Relaxed structures from a DFT study of S at the Σ11 (113)[1-10] symmetric tilt grain boundary in fcc Cu

They can include metastable forms and reference structures, such as a clean host or a free molecule. Learned potentials proposed many of the starting structures, and made any amorphous part.

A periodic cell (Cu176S), relaxed in r2SCAN with the first 24 atoms held:
177
Lattice="5.0567 -8.3857 0 5.0567 8.3857 0 0 0 24.0057" pbc="T T T"
Cu 5.689 -6.271 0
Cu 1.896 -2.078 0
Cu 4.424 -2.078 0
Cu 6.953 -2.078 0
Cu 3.16 2.115 0
Cu 5.689 2.115 0
Cu 8.217 2.115 0
Cu 4.424 6.308 0
Cu 3.16 -3.997 1.195
Cu 5.689 -3.997 1.195
Cu 1.896 0.196 1.195
Cu 4.425 0.196 1.195
Cu 6.953 0.196 1.195
Cu 9.481 0.196 1.195
Cu 3.16 4.389 1.195
Cu 5.689 4.389 1.195
Cu 3.16 -3.997 22.811
Cu 5.689 -3.997 22.811
Cu 1.896 0.196 22.811
Cu 4.425 0.196 22.811
Cu 6.953 0.196 22.811
Cu 9.481 0.196 22.811
Cu 3.16 4.389 22.811
Cu 5.689 4.389 22.811
Cu 4.428 -5.912 2.191
Cu 3.162 -1.721 2.193
Cu 5.692 -1.72 2.195
Cu 8.219 -1.719 2.196
Cu 1.899 2.473 2.195
Cu 4.428 2.472 2.194
Cu 6.956 2.474 2.191
Cu 5.689 6.665 2.195
Cu 4.432 -3.619 3.315
Cu 6.959 -3.617 3.319
Cu 0.632 0.572 3.316
Cu 3.165 0.573 3.314
Cu 5.698 0.573 3.315
Cu 8.222 0.575 3.313
Cu 4.428 4.768 3.319
Cu 6.956 4.767 3.316
Cu 5.698 2.857 4.35
Cu 8.226 2.856 4.348
Cu 5.697 -5.528 4.351
Cu 1.9 -1.335 4.353
Cu 4.435 -1.336 4.351
Cu 6.964 -1.334 4.361
Cu 3.169 2.86 4.354
Cu 4.429 7.051 4.362
Cu 3.172 -3.231 5.441
Cu 1.902 0.96 5.443
Cu 4.441 0.96 5.441
Cu 5.704 -3.231 5.456
Cu 6.969 0.959 5.451
Cu 9.487 0.959 5.452
Cu 3.171 5.157 5.464
Cu 5.696 5.154 5.455
Cu 4.435 -5.14 6.489
Cu 6.965 -5.138 6.499
Cu 0.642 -0.946 6.506
Cu 3.176 -0.942 6.488
Cu 5.708 -0.946 6.506
Cu 8.232 -0.938 6.521
Cu 4.442 3.247 6.496
Cu 6.972 3.246 6.487
Cu 5.699 -7.045 7.591
Cu 1.919 -2.837 7.586
Cu 4.436 -2.837 7.588
Cu 6.97 -2.839 7.619
Cu 3.178 1.346 7.571
Cu 5.713 1.34 7.589
Cu 8.234 1.357 7.615
Cu 4.443 5.545 7.617
Cu 5.678 -4.751 8.605
Cu 3.178 -4.742 8.633
Cu 1.924 -0.565 8.63
Cu 4.437 -0.566 8.631
Cu 3.18 3.62 8.636
Cu 5.736 3.631 8.603
Cu 6.968 -0.554 8.672
Cu 9.505 -0.555 8.672
Cu 1.928 1.691 9.731
Cu 4.436 1.689 9.73
Cu 4.456 -6.621 9.772
Cu 3.18 -2.455 9.766
Cu 5.68 -2.449 9.771
Cu 8.24 -2.448 9.767
Cu 6.962 1.762 9.773
Cu 5.739 5.935 9.766
Cu 6.803 -4.507 10.695
Cu 4.613 3.876 10.694
Cu 4.397 -4.368 10.798
Cu 3.183 -0.205 10.789
Cu 0.698 -0.147 10.777
Cu 5.667 -0.146 10.779
Cu 8.238 -0.1 10.783
Cu 7.019 4.013 10.796
Cu 5.679 -6.34 12.003
Cu 1.953 -2.108 12.003
Cu 4.419 -2.104 12.004
Cu 6.851 -1.826 12.006
Cu 3.185 1.972 12.005
Cu 5.746 2.045 12.004
Cu 8.241 2.108 12.002
S 3.179 4.874 12.004
Cu 4.575 6.554 12
Cu 4.401 -4.369 13.208
Cu 3.188 -0.205 13.218
Cu 0.704 -0.149 13.227
Cu 5.671 -0.144 13.229
Cu 8.243 -0.099 13.222
Cu 7.023 4.016 13.207
Cu 6.805 -4.509 13.314
Cu 4.617 3.877 13.312
Cu 4.462 -6.622 14.233
Cu 3.181 -2.455 14.239
Cu 5.681 -2.448 14.24
Cu 8.239 -2.448 14.241
Cu 6.967 1.764 14.233
Cu 5.739 5.934 14.236
Cu 1.932 1.689 14.279
Cu 4.439 1.69 14.275
Cu 6.97 -0.553 15.334
Cu 9.509 -0.553 15.334
Cu 5.681 -4.753 15.404
Cu 3.183 -4.741 15.372
Cu 1.926 -0.566 15.377
Cu 4.439 -0.564 15.377
Cu 3.182 3.621 15.37
Cu 5.74 3.634 15.402
Cu 5.701 -7.045 16.418
Cu 1.921 -2.837 16.419
Cu 4.437 -2.837 16.419
Cu 6.972 -2.839 16.388
Cu 3.18 1.347 16.436
Cu 5.717 1.341 16.414
Cu 8.237 1.358 16.39
Cu 4.446 5.547 16.387
Cu 4.436 -5.14 17.519
Cu 6.967 -5.139 17.509
Cu 0.645 -0.946 17.501
Cu 3.178 -0.943 17.519
Cu 5.711 -0.946 17.5
Cu 8.235 -0.937 17.484
Cu 4.444 3.248 17.509
Cu 6.974 3.246 17.519
Cu 5.705 -3.23 18.549
Cu 3.173 5.158 18.542
Cu 3.173 -3.231 18.565
Cu 1.904 0.96 18.564
Cu 4.442 0.96 18.564
Cu 6.971 0.959 18.555
Cu 9.489 0.959 18.554
Cu 5.697 5.155 18.55
Cu 6.966 -1.334 19.645
Cu 4.431 7.052 19.644
Cu 5.698 -5.528 19.656
Cu 1.903 -1.335 19.654
Cu 4.438 -1.336 19.654
Cu 3.17 2.859 19.651
Cu 5.698 2.857 19.656
Cu 8.227 2.856 19.659
Cu 4.433 -3.619 20.689
Cu 6.959 -3.617 20.687
Cu 0.634 0.573 20.692
Cu 3.166 0.572 20.692
Cu 5.698 0.572 20.691
Cu 8.222 0.573 20.694
Cu 4.429 4.768 20.688
Cu 6.956 4.767 20.689
Cu 4.428 -5.912 21.815
Cu 3.163 -1.722 21.812
Cu 5.693 -1.721 21.811
Cu 8.22 -1.721 21.808
Cu 1.899 2.473 21.811
Cu 4.427 2.473 21.812
Cu 6.955 2.473 21.816
Cu 5.691 6.665 21.811

A periodic cell (Cu176S), relaxed in r2SCAN with the first 24 atoms held:
177
Lattice="5.0567 -8.3857 0 5.0567 8.3857 0 0 0 24.0057" pbc="T T T"
Cu 5.689 -6.271 0
Cu 1.896 -2.078 0
Cu 4.424 -2.078 0
Cu 6.953 -2.078 0
Cu 3.16 2.115 0
Cu 5.689 2.115 0
Cu 8.217 2.115 0
Cu 4.424 6.308 0
Cu 3.16 -3.997 1.195
Cu 5.689 -3.997 1.195
Cu 1.896 0.196 1.195
Cu 4.425 0.196 1.195
Cu 6.953 0.196 1.195
Cu 9.481 0.196 1.195
Cu 3.16 4.389 1.195
Cu 5.689 4.389 1.195
Cu 3.16 -3.997 22.811
Cu 5.689 -3.997 22.811
Cu 1.896 0.196 22.811
Cu 4.425 0.196 22.811
Cu 6.953 0.196 22.811
Cu 9.481 0.196 22.811
Cu 3.16 4.389 22.811
Cu 5.689 4.389 22.811
Cu 4.42 -5.91 2.191
Cu 3.154 -1.717 2.192
Cu 5.684 -1.716 2.194
Cu 8.209 -1.715 2.193
Cu 1.889 2.476 2.195
Cu 4.417 2.475 2.192
Cu 6.949 2.476 2.189
Cu 5.68 6.667 2.192
Cu 4.417 -3.611 3.31
Cu 6.945 -3.608 3.317
Cu 0.621 0.58 3.312
Cu 3.152 0.583 3.31
Cu 5.683 0.579 3.309
Cu 8.205 0.58 3.312
Cu 4.413 4.775 3.314
Cu 6.943 4.773 3.309
Cu 1.882 -1.326 4.345
Cu 4.414 -1.322 4.35
Cu 5.678 2.867 4.339
Cu 8.21 2.868 4.346
Cu 5.678 -5.512 4.355
Cu 6.939 -1.323 4.362
Cu 3.145 2.872 4.354
Cu 4.407 7.062 4.351
Cu 3.149 -3.223 5.436
Cu 5.674 -3.21 5.446
Cu 1.88 0.974 5.435
Cu 4.417 0.973 5.434
Cu 6.935 0.974 5.445
Cu 9.461 0.981 5.438
Cu 5.671 5.169 5.437
Cu 3.144 5.172 5.456
Cu 4.416 -5.116 6.51
Cu 6.921 -5.112 6.51
Cu 0.604 -0.931 6.485
Cu 3.14 -0.937 6.482
Cu 5.668 -0.919 6.513
Cu 8.198 -0.919 6.504
Cu 4.42 3.265 6.479
Cu 6.94 3.259 6.472
Cu 5.652 -7.024 7.567
Cu 1.865 -2.838 7.569
Cu 4.392 -2.822 7.585
Cu 6.925 -2.807 7.604
Cu 3.148 1.36 7.551
Cu 5.679 1.374 7.599
Cu 8.194 1.362 7.592
Cu 4.398 5.578 7.606
Cu 3.114 -4.746 8.6
Cu 1.865 -0.598 8.614
Cu 4.369 -0.501 8.632
Cu 5.682 3.649 8.62
Cu 3.188 3.661 8.559
Cu 5.643 -4.708 8.717
Cu 6.939 -0.523 8.667
Cu 9.457 -0.547 8.654
Cu 3.096 -2.462 9.746
Cu 5.579 -2.334 9.692
Cu 1.844 1.553 9.656
Cu 4.399 -6.66 9.758
Cu 8.143 -2.429 9.839
Cu 4.45 1.717 9.767
Cu 6.952 1.765 9.789
Cu 5.645 5.945 9.766
S 2.454 3.371 10.687
Cu 4.079 -4.451 10.77
Cu 0.609 -0.21 10.814
Cu 3.139 -0.238 10.805
Cu 5.666 -0.134 10.816
Cu 8.233 -0.133 10.802
Cu 6.83 4.022 10.797
Cu 4.52 4.055 10.831
Cu 6.066 -3.712 11.533
Cu 5.699 -6.334 12.028
Cu 1.915 -2.133 12.004
Cu 4.42 -2.062 12.004
Cu 5.764 2.09 12.033
Cu 8.242 2.054 12.037
Cu 4.47 6.307 12.039
Cu 7.06 -1.759 12.122
Cu 3.297 1.902 12.148
Cu 4.477 -4.413 13.229
Cu 3.207 -0.253 13.243
Cu 0.723 -0.187 13.22
Cu 5.699 -0.111 13.244
Cu 7.045 4 13.202
Cu 8.345 -0.116 13.257
Cu 4.562 3.998 13.257
Cu 7.146 -4.483 13.404
Cu 3.219 -2.489 14.241
Cu 5.761 -2.485 14.169
Cu 8.308 -2.458 14.238
Cu 7.017 1.744 14.25
Cu 5.767 5.925 14.237
Cu 4.512 -6.645 14.259
Cu 1.963 1.666 14.299
Cu 4.477 1.735 14.294
Cu 7.007 -0.57 15.334
Cu 3.224 -4.759 15.363
Cu 5.749 -4.766 15.383
Cu 1.957 -0.59 15.386
Cu 4.485 -0.589 15.364
Cu 9.554 -0.563 15.368
Cu 3.269 3.615 15.434
Cu 5.778 3.632 15.379
Cu 5.741 -7.051 16.433
Cu 1.958 -2.856 16.418
Cu 4.488 -2.855 16.391
Cu 7.006 -2.843 16.384
Cu 3.217 1.32 16.444
Cu 5.744 1.338 16.412
Cu 8.271 1.34 16.402
Cu 4.493 5.543 16.414
Cu 4.468 -5.147 17.506
Cu 7 -5.148 17.512
Cu 0.679 -0.954 17.516
Cu 3.213 -0.963 17.514
Cu 5.738 -0.954 17.498
Cu 8.26 -0.951 17.49
Cu 4.488 3.235 17.527
Cu 7.007 3.235 17.514
Cu 5.729 -3.237 18.547
Cu 3.197 5.149 18.544
Cu 3.205 -3.241 18.557
Cu 1.933 0.949 18.571
Cu 4.467 0.948 18.569
Cu 6.991 0.95 18.553
Cu 9.513 0.952 18.56
Cu 5.731 5.146 18.563
Cu 6.984 -1.341 19.647
Cu 4.45 7.045 19.649
Cu 5.716 -5.533 19.651
Cu 1.928 -1.342 19.658
Cu 4.458 -1.343 19.654
Cu 5.722 2.85 19.661
Cu 3.19 2.853 19.655
Cu 8.248 2.851 19.655
Cu 4.446 -3.624 20.691
Cu 6.973 -3.622 20.686
Cu 0.648 0.568 20.694
Cu 3.18 0.568 20.697
Cu 5.711 0.569 20.695
Cu 8.234 0.569 20.692
Cu 4.442 4.762 20.688
Cu 6.976 4.762 20.692
Cu 4.436 -5.915 21.812
Cu 3.173 -1.723 21.815
Cu 5.702 -1.723 21.811
Cu 8.229 -1.722 21.811
Cu 1.906 2.472 21.811
Cu 4.435 2.472 21.815
Cu 6.966 2.472 21.815
Cu 5.7 6.663 21.811

A slab (Cu176S), relaxed in r2SCAN with the first 24 atoms held:
177
Lattice="5.0567 -8.3857 0 5.0567 8.3857 0 0 0 35.59" pbc="T T F"
Cu 3.157 -3.975 16.061
Cu 5.686 -3.975 16.061
Cu 1.893 0.218 16.061
Cu 4.422 0.218 16.061
Cu 6.95 0.218 16.061
Cu 9.479 0.218 16.061
Cu 3.157 4.411 16.061
Cu 5.686 4.411 16.061
Cu 5.686 -6.247 17.254
Cu 1.893 -2.054 17.254
Cu 4.422 -2.054 17.254
Cu 6.95 -2.054 17.254
Cu 3.158 2.139 17.254
Cu 5.686 2.139 17.254
Cu 8.214 2.139 17.254
Cu 4.422 6.332 17.254
Cu 3.157 -3.977 18.452
Cu 5.686 -3.977 18.452
Cu 1.893 0.216 18.452
Cu 4.422 0.216 18.452
Cu 6.95 0.216 18.452
Cu 9.479 0.216 18.452
Cu 3.157 4.409 18.452
Cu 5.686 4.409 18.452
S 5.713 -6.094 5.587
Cu 4.421 -4.392 6.433
Cu 7.004 -4.392 6.434
Cu 0.655 -0.125 6.442
Cu 3.218 -0.231 6.504
Cu 5.712 -0.182 6.507
Cu 8.206 -0.232 6.504
Cu 4.466 4.026 6.521
Cu 6.957 4.026 6.521
Cu 4.388 -6.673 7.441
Cu 3.203 -2.494 7.431
Cu 5.712 -2.474 7.431
Cu 8.221 -2.494 7.431
Cu 1.977 1.712 7.442
Cu 4.468 1.726 7.449
Cu 6.954 1.726 7.449
Cu 5.711 5.977 7.393
Cu 1.915 -0.587 8.547
Cu 9.505 -0.586 8.546
Cu 3.182 -4.76 8.563
Cu 5.709 -4.752 8.586
Cu 4.445 -0.577 8.567
Cu 6.975 -0.576 8.566
Cu 3.18 3.626 8.563
Cu 5.71 3.626 8.572
Cu 5.706 -7.045 9.616
Cu 1.908 -2.842 9.627
Cu 4.439 -2.844 9.621
Cu 6.975 -2.844 9.62
Cu 5.707 1.349 9.645
Cu 3.17 1.35 9.612
Cu 8.244 1.35 9.611
Cu 4.45 5.543 9.626
Cu 4.438 -5.134 10.713
Cu 6.969 -5.134 10.713
Cu 0.647 -0.936 10.715
Cu 3.173 -0.94 10.708
Cu 5.703 -0.936 10.709
Cu 8.234 -0.94 10.708
Cu 4.439 3.257 10.717
Cu 6.968 3.257 10.716
Cu 3.172 -3.223 11.78
Cu 5.699 -3.22 11.779
Cu 1.906 0.97 11.782
Cu 4.427 0.97 11.78
Cu 6.97 0.97 11.781
Cu 9.49 0.969 11.781
Cu 3.169 5.163 11.78
Cu 5.699 5.165 11.788
Cu 5.695 -5.515 12.87
Cu 1.904 -1.32 12.873
Cu 4.433 -1.32 12.873
Cu 6.958 -1.32 12.873
Cu 3.166 2.872 12.873
Cu 5.696 2.871 12.875
Cu 8.225 2.872 12.873
Cu 4.429 7.065 12.872
Cu 4.429 -3.604 13.927
Cu 6.954 -3.603 13.927
Cu 0.634 0.589 13.927
Cu 3.162 0.591 13.931
Cu 5.691 0.589 13.923
Cu 8.221 0.59 13.93
Cu 4.426 4.783 13.928
Cu 6.957 4.783 13.928
Cu 4.426 -5.892 15.048
Cu 3.162 -1.699 15.046
Cu 5.689 -1.7 15.049
Cu 8.216 -1.7 15.046
Cu 1.896 2.494 15.047
Cu 4.424 2.494 15.045
Cu 6.954 2.493 15.046
Cu 5.689 6.686 15.046
Cu 4.425 -5.894 19.461
Cu 3.16 -1.701 19.462
Cu 5.689 -1.702 19.462
Cu 8.218 -1.702 19.461
Cu 1.896 2.491 19.461
Cu 4.425 2.492 19.461
Cu 6.953 2.491 19.461
Cu 5.689 6.685 19.461
Cu 4.429 -3.605 20.587
Cu 6.957 -3.605 20.587
Cu 0.636 0.588 20.587
Cu 3.165 0.588 20.587
Cu 5.693 0.587 20.587
Cu 8.221 0.588 20.587
Cu 4.429 4.781 20.587
Cu 6.957 4.781 20.587
Cu 5.696 -5.516 21.635
Cu 1.902 -1.323 21.634
Cu 4.431 -1.324 21.634
Cu 6.96 -1.324 21.634
Cu 3.168 2.869 21.634
Cu 5.696 2.869 21.635
Cu 8.224 2.869 21.634
Cu 4.431 7.062 21.634
Cu 3.17 -3.226 22.733
Cu 5.699 -3.225 22.734
Cu 1.907 0.968 22.734
Cu 4.435 0.967 22.734
Cu 6.963 0.967 22.734
Cu 9.491 0.967 22.734
Cu 3.17 5.16 22.733
Cu 5.699 5.16 22.734
Cu 4.439 -5.133 23.797
Cu 6.967 -5.133 23.797
Cu 0.646 -0.94 23.798
Cu 3.175 -0.94 23.797
Cu 5.703 -0.94 23.797
Cu 8.232 -0.94 23.797
Cu 4.439 3.252 23.798
Cu 6.967 3.252 23.797
Cu 5.708 -7.041 24.886
Cu 1.915 -2.848 24.886
Cu 4.443 -2.848 24.886
Cu 6.972 -2.848 24.886
Cu 3.18 1.345 24.886
Cu 5.708 1.344 24.886
Cu 8.236 1.345 24.887
Cu 4.443 5.537 24.886
Cu 3.183 -4.76 25.962
Cu 5.712 -4.76 25.962
Cu 1.919 -0.568 25.962
Cu 4.447 -0.568 25.962
Cu 6.976 -0.568 25.961
Cu 9.504 -0.567 25.962
Cu 3.183 3.625 25.962
Cu 5.712 3.625 25.962
Cu 4.45 -6.684 27.033
Cu 3.186 -2.492 27.033
Cu 5.715 -2.492 27.032
Cu 8.243 -2.492 27.033
Cu 1.922 1.701 27.032
Cu 4.45 1.701 27.033
Cu 6.979 1.701 27.033
Cu 5.715 5.894 27.032
Cu 4.453 -4.373 28.157
Cu 6.981 -4.373 28.157
Cu 0.66 -0.18 28.157
Cu 3.188 -0.18 28.157
Cu 5.717 -0.18 28.156
Cu 8.245 -0.181 28.157
Cu 4.453 4.012 28.157
Cu 6.981 4.012 28.157
Cu 5.717 -6.278 29.084
Cu 1.924 -2.085 29.084
Cu 4.452 -2.085 29.084
Cu 6.981 -2.085 29.084
Cu 3.188 2.108 29.084
Cu 5.717 2.107 29.085
Cu 8.245 2.107 29.084
Cu 4.452 6.3 29.084

A slab (Cu175S), relaxed in r2SCAN with the first 24 atoms held:
176
Lattice="5.0567 -8.3857 0 5.0567 8.3857 0 0 0 35.59" pbc="T T F"
Cu 3.157 -3.975 16.061
Cu 5.686 -3.975 16.061
Cu 1.893 0.218 16.061
Cu 4.422 0.218 16.061
Cu 6.95 0.218 16.061
Cu 9.479 0.218 16.061
Cu 3.157 4.411 16.061
Cu 5.686 4.411 16.061
Cu 5.686 -6.247 17.254
Cu 1.893 -2.054 17.254
Cu 4.422 -2.054 17.254
Cu 6.95 -2.054 17.254
Cu 3.158 2.139 17.254
Cu 5.686 2.139 17.254
Cu 8.214 2.139 17.254
Cu 4.422 6.332 17.254
Cu 3.157 -3.977 18.452
Cu 5.686 -3.977 18.452
Cu 1.893 0.216 18.452
Cu 4.422 0.216 18.452
Cu 6.95 0.216 18.452
Cu 9.479 0.216 18.452
Cu 3.157 4.409 18.452
Cu 5.686 4.409 18.452
S 6.954 -4.276 6.444
Cu 4.448 -4.404 6.488
Cu 0.648 -0.168 6.516
Cu 3.185 -0.169 6.518
Cu 5.714 -0.168 6.509
Cu 8.232 -0.171 6.508
Cu 4.442 3.978 6.491
Cu 6.972 4.014 6.504
Cu 3.182 -2.475 7.432
Cu 5.71 -2.465 7.417
Cu 8.229 -2.47 7.415
Cu 6.974 1.738 7.433
Cu 1.915 1.794 7.36
Cu 5.703 5.911 7.429
Cu 4.42 -6.683 7.47
Cu 4.469 1.704 7.472
Cu 1.914 -0.562 8.546
Cu 3.189 -4.771 8.553
Cu 5.717 -4.774 8.584
Cu 4.454 -0.607 8.559
Cu 6.972 -0.577 8.566
Cu 9.489 -0.609 8.556
Cu 3.17 3.611 8.582
Cu 5.695 3.615 8.554
Cu 5.707 -7.049 9.611
Cu 4.445 -2.851 9.624
Cu 1.913 -2.835 9.621
Cu 3.174 1.337 9.61
Cu 5.712 1.345 9.639
Cu 8.23 1.345 9.637
Cu 4.438 5.535 9.623
Cu 6.97 -2.833 9.652
Cu 4.444 -5.13 10.705
Cu 6.966 -5.142 10.729
Cu 0.648 -0.937 10.709
Cu 3.173 -0.936 10.709
Cu 5.699 -0.935 10.719
Cu 8.235 -0.934 10.718
Cu 4.43 3.255 10.706
Cu 6.965 3.267 10.696
Cu 3.171 -3.22 11.781
Cu 5.698 -3.224 11.787
Cu 1.906 0.968 11.783
Cu 4.431 0.972 11.781
Cu 6.963 0.974 11.789
Cu 9.494 0.972 11.783
Cu 3.173 5.161 11.787
Cu 5.698 5.165 11.781
Cu 5.693 -5.516 12.882
Cu 1.904 -1.322 12.873
Cu 4.43 -1.322 12.874
Cu 6.96 -1.318 12.876
Cu 3.168 2.87 12.883
Cu 5.693 2.874 12.863
Cu 8.224 2.874 12.863
Cu 4.433 7.065 12.874
Cu 4.426 -3.605 13.927
Cu 6.955 -3.603 13.927
Cu 0.634 0.588 13.928
Cu 3.164 0.589 13.929
Cu 5.69 0.592 13.93
Cu 8.221 0.591 13.93
Cu 4.428 4.782 13.928
Cu 6.956 4.781 13.925
Cu 3.16 -1.7 15.047
Cu 5.689 -1.699 15.048
Cu 8.219 -1.7 15.047
Cu 1.897 2.492 15.05
Cu 4.427 2.494 15.049
Cu 6.954 2.495 15.042
Cu 5.689 6.685 15.046
Cu 4.423 -5.892 15.05
Cu 4.425 -5.895 19.462
Cu 3.16 -1.702 19.462
Cu 5.689 -1.702 19.461
Cu 8.217 -1.702 19.46
Cu 1.896 2.491 19.46
Cu 4.425 2.491 19.462
Cu 6.953 2.491 19.464
Cu 5.689 6.684 19.462
Cu 4.428 -3.606 20.586
Cu 6.956 -3.605 20.587
Cu 0.636 0.587 20.586
Cu 3.164 0.587 20.586
Cu 5.693 0.587 20.587
Cu 8.222 0.587 20.587
Cu 4.428 4.78 20.587
Cu 6.957 4.781 20.585
Cu 5.696 -5.518 21.633
Cu 1.903 -1.324 21.634
Cu 4.431 -1.324 21.633
Cu 6.96 -1.325 21.634
Cu 3.167 2.868 21.633
Cu 5.695 2.869 21.635
Cu 8.224 2.869 21.635
Cu 4.431 7.061 21.634
Cu 3.17 -3.226 22.733
Cu 5.699 -3.227 22.734
Cu 1.906 0.966 22.733
Cu 4.434 0.967 22.734
Cu 6.963 0.966 22.733
Cu 9.492 0.966 22.733
Cu 3.17 5.159 22.734
Cu 5.698 5.159 22.732
Cu 4.439 -5.134 23.797
Cu 6.967 -5.134 23.797
Cu 0.646 -0.941 23.797
Cu 3.175 -0.942 23.797
Cu 5.703 -0.942 23.796
Cu 8.231 -0.942 23.797
Cu 4.438 3.252 23.797
Cu 6.967 3.251 23.797
Cu 5.707 -7.043 24.886
Cu 1.915 -2.85 24.885
Cu 4.443 -2.85 24.885
Cu 6.971 -2.849 24.886
Cu 3.178 1.343 24.886
Cu 5.707 1.343 24.885
Cu 8.236 1.343 24.885
Cu 4.443 5.536 24.886
Cu 3.183 -4.762 25.961
Cu 5.712 -4.762 25.961
Cu 1.918 -0.569 25.961
Cu 4.447 -0.569 25.961
Cu 6.975 -0.569 25.961
Cu 9.503 -0.569 25.961
Cu 3.182 3.624 25.961
Cu 5.711 3.624 25.961
Cu 4.45 -6.686 27.032
Cu 3.185 -2.493 27.032
Cu 5.714 -2.493 27.032
Cu 8.242 -2.493 27.032
Cu 1.921 1.7 27.032
Cu 4.449 1.699 27.032
Cu 6.978 1.7 27.031
Cu 5.714 5.893 27.032
Cu 4.452 -4.375 28.156
Cu 6.98 -4.375 28.157
Cu 0.659 -0.182 28.156
Cu 3.188 -0.182 28.156
Cu 5.716 -0.182 28.156
Cu 8.244 -0.182 28.155
Cu 4.451 4.011 28.155
Cu 6.98 4.011 28.155
Cu 5.716 -6.28 29.083
Cu 1.923 -2.087 29.083
Cu 4.452 -2.087 29.083
Cu 6.98 -2.087 29.084
Cu 3.187 2.106 29.084
Cu 5.716 2.106 29.083
Cu 8.244 2.106 29.083
Cu 4.451 6.299 29.083
